Relaxed structures from a DFT study of Ga on C's site in C (Fd-3m)

They can include metastable forms and reference structures, such as a clean host or a free molecule. Learned potentials proposed many of the starting structures, and made any amorphous part.

A periodic cell (C255Ga, charge +1, net moment 2 μB), relaxed in HSE06:
256
Lattice="-7.0907 7.0907 7.0907 7.0907 -7.0907 7.0907 7.0907 7.0907 -7.0907" pbc="T T T"
C 6.201 6.204 -6.201
C 7.086 5.321 -5.317
C 5.316 7.091 -5.315
C 6.201 4.432 -4.432
C 4.431 6.204 -4.43
C 3.547 3.545 -3.545
C 7.087 3.546 -3.546
C 5.317 5.318 -3.545
C 3.547 7.093 -3.545
C 2.663 2.66 -2.658
C 9.732 2.66 -2.657
C 4.432 4.431 -2.66
C 7.971 4.434 -2.661
C 2.665 6.211 -2.657
C 6.203 6.204 -2.661
C 4.433 7.978 -2.659
C 2.659 9.749 -2.66
C 3.547 1.773 -1.773
C 7.087 1.772 -1.772
C 5.318 3.54 -1.778
C 8.857 3.547 -1.771
C 1.783 3.55 -1.767
C 3.548 5.32 -1.774
C 7.089 5.315 -1.777
C 1.775 7.094 -1.772
C 5.318 7.09 -1.776
C 3.545 8.864 -1.774
C 10.595 1.765 -1.732
C 2.661 0.888 -0.886
C 6.201 0.886 -0.886
C 0.913 2.669 -0.857
C 4.432 2.658 -0.887
C 7.971 2.656 -0.884
C 2.666 4.436 -0.882
C 6.204 4.421 -0.897
C 0.891 6.214 -0.88
C 4.435 6.201 -0.89
C 2.659 7.979 -0.888
C 9.711 0.88 -0.848
C 0 0 0.003
C 3.545 0.004 -0.002
C 7.086 0 0.003
C 10.628 -0.005 0.014
C 1.783 1.773 0.012
C 5.317 1.772 0
C 8.846 1.772 0.018
C 3.548 3.544 0.002
C 7.089 3.54 -0.003
C 0.004 3.553 0.014
C 1.775 5.321 0.003
C 5.322 5.298 -0.019
C -0.001 7.095 0.003
C 3.546 7.09 -0.003
C 1.76 8.863 -0.011
C 6.209 6.167 0.849
C 2.653 -0.877 0.882
C 6.201 -0.883 0.886
C 9.744 -0.891 0.896
C 0.886 0.889 0.89
C 4.431 0.888 0.886
C 7.966 0.885 0.897
C 11.519 0.884 0.894
C -0.885 2.662 0.894
C 2.665 2.661 0.893
C 6.203 2.657 0.886
C 9.747 2.656 0.892
C 0.891 4.437 0.896
C 4.435 4.427 0.884
C 7.981 4.422 0.882
C -0.886 6.215 0.897
C 2.662 6.207 0.889
C 0.883 7.98 0.886
C 4.44 7.974 0.877
C 2.63 9.76 0.859
C 0.877 11.528 0.882
C 5.344 7.041 1.724
C 3.519 8.869 1.748
C 3.537 -1.759 1.768
C 7.09 -1.77 1.773
C 10.636 -1.775 1.777
C 1.769 0.004 1.773
C 5.316 0.003 1.773
C 8.86 0 1.777
C 0 1.774 1.776
C 3.547 1.773 1.776
C 7.086 1.772 1.777
C 10.635 1.772 1.777
C -1.772 3.546 1.777
C 1.775 3.545 1.777
C 5.318 3.542 1.772
C 8.866 3.54 1.774
C -0.001 5.321 1.777
C 3.546 5.315 1.772
C 7.1 5.301 1.763
C -1.773 7.095 1.777
C 1.769 7.091 1.773
C -0.003 8.865 1.773
C -1.774 10.633 1.776
C 1.758 10.644 1.768
C 9.752 -2.659 2.661
C 2.621 -2.621 2.653
C 6.201 -2.647 2.662
C 0.876 -0.876 2.658
C 4.428 -0.879 2.657
C 7.977 -0.883 2.662
C -0.889 0.888 2.661
C 2.658 0.889 2.659
C 6.202 0.888 2.661
C 9.749 0.886 2.662
C -2.657 2.657 2.662
C 0.886 2.659 2.661
C 4.433 2.658 2.66
C 7.977 2.657 2.66
C -0.887 4.432 2.662
C 2.659 4.429 2.661
C 6.208 4.425 2.656
C -2.657 6.204 2.66
C 0.883 6.204 2.662
C 4.44 6.195 2.656
C -0.888 7.979 2.661
C 2.646 7.979 2.662
C -2.659 9.748 2.66
C 0.878 9.752 2.657
C 3.505 -3.505 3.538
C 1.755 -1.755 3.545
C 5.316 -1.764 3.547
C 8.874 -1.761 3.546
C -0.005 0.004 3.545
C 3.544 0.004 3.545
C 7.09 0.003 3.547
C -1.773 1.772 3.546
C 1.772 1.773 3.545
C 5.318 1.773 3.545
C 8.863 1.772 3.546
C -3.541 3.54 3.545
C -0.003 3.543 3.546
C 3.545 3.543 3.546
C 7.091 3.542 3.545
C -1.773 5.318 3.546
C 1.76 5.307 3.546
C 5.319 5.311 3.544
C -3.543 7.09 3.545
C -0.003 7.09 3.547
C -1.773 8.863 3.545
C 1.763 8.865 3.547
C 7.115 -3.519 3.551
C 3.519 7.066 3.551
C 4.43 -2.642 4.433
C 8.004 -2.63 4.442
C 2.656 -0.881 4.429
C 6.206 -0.879 4.435
C 0.886 0.887 4.43
C 4.433 0.889 4.43
C 7.977 0.888 4.432
C -0.887 2.658 4.431
C 2.659 2.658 4.431
C 6.203 2.658 4.431
C -2.658 4.431 4.431
C 0.879 4.425 4.434
C 4.431 4.427 4.433
C 7.979 4.427 4.429
C -4.428 6.201 4.429
C -0.889 6.204 4.432
C 2.63 6.177 4.442
C 6.207 6.195 4.423
C -2.659 7.978 4.431
C 0.878 7.975 4.435
C -0.889 9.747 4.43
C 6.342 -4.263 4.601
C 4.262 7.839 4.601
C 7.115 -5.312 5.345
C 3.543 -1.766 5.32
C 7.095 -1.759 5.326
C 1.775 0.001 5.313
C 5.318 0.004 5.319
C 0 1.772 5.315
C 3.55 1.772 5.313
C 7.088 1.773 5.316
C -1.773 3.545 5.316
C 1.77 3.542 5.317
C 5.317 3.543 5.318
C 8.861 3.544 5.315
C -3.545 5.32 5.315
C -0.004 5.316 5.318
C 3.54 5.307 5.323
C 7.091 5.315 5.317
C -5.315 7.09 5.317
C -1.774 7.093 5.316
C 1.758 7.086 5.326
C 5.312 7.066 5.345
C 5.325 -3.505 5.359
C 6.201 -6.202 6.217
C 4.43 -4.43 6.222
C 2.659 -2.66 6.204
C 6.21 -2.621 6.243
C 0.891 -0.891 6.195
C 4.434 -0.881 6.207
C -0.883 0.882 6.198
C 2.669 0.887 6.194
C 6.204 0.889 6.205
C -2.66 2.66 6.2
C 0.889 2.656 6.2
C 4.432 2.658 6.204
C 7.97 2.661 6.198
C -4.437 4.436 6.197
C -0.889 4.431 6.202
C 2.654 4.424 6.209
C 6.202 4.429 6.204
C -2.661 6.211 6.198
C 0.877 6.199 6.21
C 4.421 6.177 6.233
C 5.316 -5.317 7.1
C 3.543 -3.544 7.097
C 1.775 -1.776 7.088
C 5.318 -1.755 7.108
C 0.009 -0.01 7.074
C 3.55 0.001 7.088
C -1.771 1.771 7.084
C 1.792 1.769 7.071
C 5.318 1.773 7.091
C 0 3.544 7.088
C 3.546 3.542 7.093
C 7.087 3.545 7.089
C -3.551 3.55 7.08
C -5.321 5.321 7.088
C -1.773 5.33 7.08
C 1.769 5.315 7.094
C 5.317 5.307 7.103
C 0.923 0.881 7.94
C -2.67 4.46 7.95
C 4.434 -2.657 7.983
C 2.668 -0.891 7.972
C 4.433 0.887 7.977
C -0.884 2.65 7.968
C 2.663 2.656 7.974
C 6.202 2.659 7.977
C 0.884 4.428 7.98
C 4.429 4.425 7.984
C 0.049 1.746 8.814
C -1.779 3.572 8.839
C 3.55 -1.776 8.865
C 1.789 -0.01 8.854
C 3.548 1.772 8.863
C 1.775 3.544 8.863
C -0.738 0.738 9.601
C -2.828 2.828 9.612
C 0.923 -0.924 9.745
C 2.665 0.882 9.746
C 0.895 2.65 9.747
C 2.669 -2.67 9.75
C 1.792 -1.792 10.632
C 0.049 -0.049 10.61
Ga -1.751 1.751 10.614
C 1.779 1.771 10.634
C 0.895 0.883 11.514
C 0.883 -0.884 13.292

A periodic cell (C255Ga, net moment 1 μB), relaxed in HSE06:
256
Lattice="-7.0907 7.0907 7.0907 7.0907 -7.0907 7.0907 7.0907 7.0907 -7.0907" pbc="T T T"
C 7.089 7.09 -7.087
C 6.2 6.201 -6.199
C 7.085 5.321 -5.317
C 5.316 7.09 -5.314
C 6.202 4.431 -4.43
C 4.431 6.204 -4.429
C 6.201 7.979 -4.43
C 4.433 9.747 -4.43
C 3.547 3.545 -3.544
C 7.088 3.546 -3.546
C 5.317 5.318 -3.544
C 3.547 7.093 -3.544
C 5.317 8.863 -3.545
C 2.664 2.659 -2.658
C 9.74 2.658 -2.659
C 4.432 4.431 -2.659
C 7.972 4.434 -2.661
C 2.665 6.211 -2.657
C 6.203 6.205 -2.66
C 4.432 7.978 -2.659
C 2.659 9.749 -2.66
C 3.547 1.773 -1.773
C 7.088 1.772 -1.772
C 1.783 3.55 -1.768
C 5.318 3.542 -1.776
C 8.859 3.545 -1.773
C 3.548 5.32 -1.772
C 7.089 5.316 -1.776
C 1.774 7.094 -1.772
C 5.318 7.091 -1.774
C 3.545 8.864 -1.774
C 10.59 1.75 -1.725
C 2.662 0.888 -0.886
C 6.202 0.887 -0.887
C 13.288 0.881 -0.874
C 0.914 2.665 -0.858
C 4.432 2.659 -0.886
C 7.972 2.657 -0.883
C 11.516 2.652 -0.874
C 2.666 4.436 -0.882
C 6.204 4.424 -0.894
C 9.75 4.43 -0.888
C 0.89 6.212 -0.882
C 4.434 6.204 -0.888
C 2.658 7.98 -0.888
C 9.713 0.885 -0.849
C 3.545 0.005 -0.003
C 7.085 0.001 0.003
C 10.627 -0.009 0.016
C 1.784 1.772 0.012
C 5.317 1.773 0
C 8.843 1.769 0.02
C 12.406 1.771 0.008
C 0.004 3.55 0.011
C 3.548 3.545 0.003
C 7.089 3.542 -0.002
C 10.635 3.545 0.004
C 1.775 5.321 0.003
C 5.321 5.304 -0.014
C -0.001 7.094 0.003
C 3.547 7.093 0
C 1.758 8.867 -0.014
C 2.654 -0.877 0.882
C 6.2 -0.881 0.884
C 9.744 -0.891 0.896
C 0.886 0.888 0.89
C 4.431 0.889 0.886
C 7.965 0.887 0.898
C 11.518 0.883 0.894
C -0.887 2.659 0.892
C 2.665 2.66 0.893
C 6.203 2.658 0.887
C 9.746 2.656 0.892
C 0.89 4.436 0.894
C 4.434 4.43 0.886
C 7.98 4.424 0.883
C -0.886 6.211 0.893
C 2.662 6.208 0.89
C 6.208 6.177 0.859
C 0.884 7.98 0.886
C 4.436 7.982 0.882
C -0.888 9.749 0.887
C 2.631 9.754 0.859
C 0.878 11.526 0.883
C 5.34 7.058 1.74
C 3.512 8.886 1.741
C 3.536 -1.757 1.765
C 7.089 -1.769 1.772
C 10.635 -1.776 1.778
C 1.768 0.005 1.773
C 5.316 0.003 1.772
C 8.859 0 1.778
C -0.001 1.773 1.775
C 3.547 1.774 1.776
C 7.085 1.772 1.778
C 10.635 1.771 1.776
C -1.773 3.545 1.775
C 1.774 3.545 1.776
C 5.318 3.544 1.773
C 8.866 3.541 1.774
C -0.001 5.32 1.776
C 3.547 5.318 1.775
C 7.099 5.304 1.767
C -1.772 7.093 1.776
C 1.772 7.093 1.775
C -0.002 8.864 1.773
C -1.774 10.631 1.778
C 1.758 10.645 1.767
C 9.752 -2.659 2.661
C 2.622 -2.622 2.658
C 6.197 -2.647 2.654
C 0.875 -0.875 2.66
C 4.427 -0.879 2.656
C 7.976 -0.883 2.661
C 2.658 0.889 2.659
C 6.201 0.888 2.661
C 9.748 0.886 2.662
C 0.885 2.659 2.661
C 4.432 2.659 2.66
C 7.976 2.657 2.66
C -0.887 4.431 2.661
C 2.658 4.43 2.662
C 6.206 4.427 2.658
C -2.657 6.204 2.659
C 0.884 6.204 2.662
C 4.436 6.2 2.664
C -0.887 7.978 2.66
C 2.654 7.982 2.664
C -2.658 9.747 2.661
C 0.881 9.752 2.658
C 3.499 -3.498 3.523
C 7.113 -3.522 3.546
C 1.753 -1.753 3.542
C 5.316 -1.765 3.544
C 8.874 -1.761 3.545
C -0.006 0.005 3.545
C 3.544 0.003 3.544
C 7.09 0.002 3.547
C 1.772 1.773 3.545
C 5.317 1.773 3.545
C 8.863 1.772 3.546
C -3.541 3.54 3.545
C -0.004 3.542 3.546
C 3.545 3.544 3.546
C 7.09 3.543 3.545
C -1.773 5.318 3.545
C 1.758 5.304 3.549
C 5.319 5.313 3.547
C -3.543 7.09 3.544
C -0.002 7.091 3.546
Ga 5.291 8.837 3.519
C -1.773 8.863 3.545
C 1.767 8.865 3.547
C 3.512 7.058 3.568
C 4.425 -2.647 4.426
C 8.004 -2.631 4.438
C 2.655 -0.881 4.429
C 6.204 -0.881 4.433
C 0.885 0.887 4.43
C 4.433 0.888 4.429
C 7.976 0.888 4.432
C -0.889 2.657 4.431
C 2.659 2.658 4.431
C 6.202 2.658 4.431
C -2.659 4.431 4.43
C 0.878 4.424 4.432
C 4.429 4.427 4.434
C 7.979 4.427 4.43
C -4.427 6.201 4.429
C -0.888 6.205 4.431
C 2.631 6.177 4.437
C 6.203 6.195 4.431
C -2.658 7.979 4.429
C 0.881 7.975 4.434
C -0.888 9.748 4.431
C 6.365 -4.271 4.593
C 4.298 7.844 4.599
C 7.113 -5.318 5.342
C 5.318 -3.522 5.342
C 3.544 -1.769 5.318
C 7.094 -1.762 5.323
C 1.775 0.001 5.314
C 5.318 0.002 5.318
C 0 1.772 5.316
C 3.55 1.772 5.313
C 7.086 1.773 5.315
C -1.774 3.546 5.316
C 1.77 3.542 5.318
C 5.317 3.543 5.319
C 8.86 3.545 5.315
C -3.545 5.321 5.314
C -0.004 5.316 5.318
C 3.539 5.304 5.327
C 7.09 5.315 5.318
C -5.315 7.09 5.318
C -1.774 7.096 5.313
C 1.758 7.085 5.327
C 5.295 7.045 5.366
C 6.21 -2.631 6.233
C 0.89 -0.89 6.197
C 4.433 -0.883 6.205
C -0.885 0.885 6.2
C 2.669 0.887 6.194
C 6.204 0.888 6.204
C -2.661 2.661 6.2
C 0.888 2.657 6.2
C 4.432 2.657 6.204
C 7.969 2.659 6.197
C -4.436 4.436 6.197
C -0.889 4.434 6.2
C 2.655 4.424 6.209
C 6.201 4.427 6.207
C -2.659 6.215 6.194
C 0.878 6.201 6.209
C 4.43 6.168 6.242
C 7.974 6.205 6.203
C 1.775 -1.776 7.088
C 5.317 -1.761 7.103
C 0.008 -0.006 7.077
C 3.55 0 7.087
C -1.772 1.774 7.086
C 1.791 1.769 7.072
C 5.318 1.772 7.091
C -0.001 3.545 7.088
C 3.546 3.541 7.094
C 7.086 3.545 7.089
C -3.552 3.554 7.077
C -5.322 5.321 7.088
C -1.777 5.337 7.072
C 1.769 5.315 7.094
C 5.314 5.299 7.111
C 0.923 0.885 7.941
C -2.661 4.469 7.941
C 4.433 -2.659 7.981
C 2.667 -0.891 7.973
C 4.433 0.886 7.977
C -0.888 2.658 7.968
C 2.663 2.656 7.974
C 0.884 4.43 7.978
C 4.431 4.421 7.988
C 0.047 1.75 8.818
C -1.796 3.593 8.818
C 3.55 -1.776 8.864
C 1.788 -0.009 8.855
C 3.548 1.771 8.863
C 1.776 3.545 8.863
C -0.72 0.753 9.617
C -2.793 2.826 9.617
C 0.923 -0.923 9.749
C 2.665 0.883 9.746
C 0.898 2.652 9.745
C 2.669 -2.67 9.75
C 1.791 -1.792 10.633
C 0.047 -0.045 10.614
C 1.779 1.771 10.635
C 0.898 0.881 11.516

A periodic cell (C255Ga, charge -1), relaxed in HSE06:
256
Lattice="-7.0907 7.0907 7.0907 7.0907 -7.0907 7.0907 7.0907 7.0907 -7.0907" pbc="T T T"
C 6.201 6.203 -6.201
C 7.086 5.321 -5.318
C 5.316 7.091 -5.316
C 6.202 4.431 -4.431
C 4.432 6.205 -4.43
C 3.547 3.545 -3.544
C 7.088 3.545 -3.546
C 5.317 5.318 -3.545
C 3.549 7.095 -3.544
C 2.663 2.661 -2.657
C 4.433 4.431 -2.659
C 7.973 4.433 -2.661
C 2.668 6.214 -2.659
C 6.203 6.205 -2.66
C 4.433 7.979 -2.66
C 3.547 1.774 -1.772
C 7.088 1.772 -1.772
C 5.319 3.541 -1.777
C 8.861 3.544 -1.774
C 1.785 3.552 -1.765
C 3.549 5.321 -1.773
C 7.09 5.315 -1.777
C 1.775 7.095 -1.773
C 5.319 7.091 -1.774
C 3.545 8.864 -1.774
C 10.597 1.749 -1.734
C 2.662 0.889 -0.884
C 6.202 0.887 -0.886
C 9.717 0.887 -0.854
C 0.918 2.659 -0.854
C 4.433 2.658 -0.886
C 7.973 2.657 -0.884
C 2.666 4.435 -0.882
C 6.203 4.422 -0.896
C 0.89 6.212 -0.882
C 4.434 6.203 -0.889
C 2.657 7.98 -0.889
C -0.002 0.002 0.002
C 3.545 0.004 -0.003
C 7.086 0 0.003
C 10.629 -0.007 0.013
C 1.789 1.777 0.017
C 5.317 1.773 0
C 8.846 1.769 0.018
C 3.549 3.545 0.003
C 7.09 3.541 -0.003
C 0.006 3.552 0.013
C 1.776 5.322 0.004
C 5.321 5.301 -0.017
C -0.001 7.095 0.003
C 3.547 7.093 -0.001
C 1.755 8.867 -0.017
C 2.655 -0.879 0.883
C 6.201 -0.883 0.885
C 9.745 -0.89 0.894
C 0.888 0.889 0.89
C 4.432 0.888 0.887
C 7.967 0.887 0.896
C 11.52 0.884 0.891
C -0.885 2.661 0.891
C 2.668 2.659 0.896
C 6.203 2.658 0.887
C 9.747 2.657 0.89
C 0.89 4.435 0.894
C 4.434 4.428 0.885
C 7.98 4.424 0.883
C -0.887 6.214 0.896
C 2.661 6.207 0.889
C 6.203 6.172 0.854
C 0.882 7.98 0.885
C 4.433 7.979 0.88
C 2.626 9.749 0.855
C 0.878 11.526 0.883
C 5.341 7.053 1.735
C 3.507 8.887 1.735
C 3.538 -1.759 1.766
C 7.088 -1.771 1.775
C 10.636 -1.776 1.777
C 1.769 0.004 1.773
C 5.316 0.002 1.773
C 8.86 0 1.777
C -0.001 1.774 1.775
C 3.549 1.774 1.778
C 7.085 1.772 1.778
C 10.635 1.772 1.775
C -1.772 3.545 1.775
C 1.775 3.545 1.777
C 5.319 3.544 1.773
C 8.866 3.541 1.773
C -0.001 5.321 1.777
C 3.547 5.317 1.775
C 7.097 5.305 1.766
C -1.772 7.095 1.778
C 1.771 7.093 1.775
C -0.002 8.864 1.773
C -1.774 10.631 1.778
C 1.759 10.643 1.766
C 6.202 -2.653 2.661
C 9.753 -2.657 2.662
C 2.626 -2.627 2.66
C 0.876 -0.877 2.66
C 4.429 -0.882 2.657
C 7.978 -0.883 2.662
C -0.889 0.888 2.66
C 2.659 0.888 2.66
C 6.202 0.887 2.661
C 9.749 0.887 2.661
C -2.658 2.657 2.66
C 0.885 2.658 2.661
C 4.433 2.658 2.661
C 7.976 2.658 2.66
C -0.888 4.431 2.661
C 2.657 4.428 2.662
C 6.206 4.427 2.657
C -2.658 6.205 2.66
C 0.882 6.203 2.662
C 4.433 6.198 2.661
C -0.888 7.979 2.661
C 2.652 7.979 2.661
C -2.659 9.748 2.661
C 0.881 9.752 2.657
C 3.507 -3.507 3.522
C 1.755 -1.755 3.542
C 5.317 -1.768 3.546
C 8.88 -1.755 3.55
C -0.005 0.005 3.544
C 3.545 0.002 3.545
C 7.09 0.002 3.547
C -1.773 1.773 3.546
C 1.772 1.773 3.546
C 5.317 1.773 3.546
C 8.863 1.773 3.546
C -3.541 3.541 3.544
C -0.005 3.541 3.547
C 3.545 3.544 3.547
C 7.09 3.544 3.545
C -1.773 5.318 3.546
C 1.755 5.301 3.55
C 5.317 5.314 3.546
C -3.544 7.091 3.545
C -0.002 7.091 3.547
C -1.773 8.863 3.546
C 1.768 8.863 3.546
C 7.128 -3.507 3.569
C 3.507 7.053 3.569
C 4.433 -2.653 4.43
C 8.009 -2.627 4.432
C 2.657 -0.883 4.43
C 6.206 -0.882 4.434
C 0.885 0.887 4.431
C 4.433 0.887 4.43
C 7.976 0.888 4.431
C -0.889 2.657 4.431
C 2.659 2.658 4.431
C 6.202 2.658 4.43
C 9.749 2.658 4.431
C -2.659 4.431 4.431
C 0.876 4.422 4.431
C 4.429 4.427 4.434
C 7.978 4.428 4.43
C -4.429 6.203 4.43
C -0.888 6.205 4.431
C 2.626 6.172 4.432
C 6.202 6.198 4.43
C -2.659 7.979 4.43
C 0.881 7.975 4.434
C -0.888 9.748 4.43
C 2.652 9.748 4.43
C 6.345 -4.291 4.573
C 4.29 7.836 4.573
C 3.547 -1.771 5.317
C 7.097 -1.759 5.325
C 1.775 0 5.314
C 5.319 0.002 5.318
C -0.001 1.772 5.316
C 3.549 1.772 5.314
C 7.085 1.774 5.314
C -1.774 3.545 5.316
C 1.769 3.541 5.318
C 5.316 3.544 5.318
C 8.86 3.545 5.314
C -3.546 5.321 5.314
C -0.005 5.315 5.318
C 3.538 5.305 5.325
C 7.088 5.317 5.317
C -5.317 7.093 5.317
C -1.774 7.095 5.314
C 1.759 7.084 5.325
C 7.128 -5.294 5.356
C 5.341 -3.507 5.356
C 5.294 7.053 5.356
C 6.202 -6.203 6.211
C 4.433 -4.433 6.211
C 2.661 -2.661 6.202
C 6.203 -2.627 6.237
C 0.89 -0.89 6.197
C 4.434 -0.883 6.206
C -0.885 0.884 6.2
C 2.668 0.887 6.195
C 6.203 0.888 6.204
C -2.661 2.661 6.2
C 0.888 2.657 6.201
C 4.432 2.658 6.204
C 7.967 2.659 6.195
C -4.436 4.435 6.197
C -0.889 4.433 6.201
C 2.655 4.424 6.208
C 6.201 4.428 6.206
C -2.659 6.214 6.195
C 0.878 6.201 6.208
C 4.432 6.172 6.237
C 5.317 -5.318 7.095
C 3.547 -3.547 7.093
C 1.776 -1.776 7.087
C 5.321 -1.755 7.108
C 0.006 -0.007 7.078
C 3.549 0 7.088
C -1.773 1.773 7.087
C 1.789 1.769 7.074
C 5.317 1.773 7.091
C -0.002 3.544 7.09
C 3.545 3.541 7.094
C 7.086 3.545 7.088
C -3.553 3.552 7.078
C -5.322 5.322 7.087
C -1.777 5.335 7.074
C 1.769 5.315 7.095
C 5.313 5.301 7.108
C 0.918 0.887 7.945
C -2.659 4.464 7.945
C 4.434 -2.657 7.981
C 2.666 -0.89 7.974
C 4.433 0.887 7.978
C -0.889 2.657 7.971
C 2.662 2.657 7.976
C 6.202 2.658 7.978
C 0.883 4.429 7.98
C 4.432 4.422 7.987
C 0.038 1.749 8.826
C -1.797 3.584 8.826
C 3.549 -1.776 8.864
C 1.785 -0.007 8.857
C 3.547 1.772 8.864
C 1.774 3.544 8.865
C -0.746 0.745 9.609
C -2.801 2.8 9.609
C 2.663 0.884 9.748
C 2.668 -2.669 9.751
C 0.918 -0.918 9.75
C 0.892 2.657 9.752
C 1.789 -1.79 10.632
C 0.038 -0.038 10.613
Ga -1.773 1.773 10.636
C 1.777 1.773 10.636
C 0.892 0.888 11.521
C 0.883 -0.884 13.293
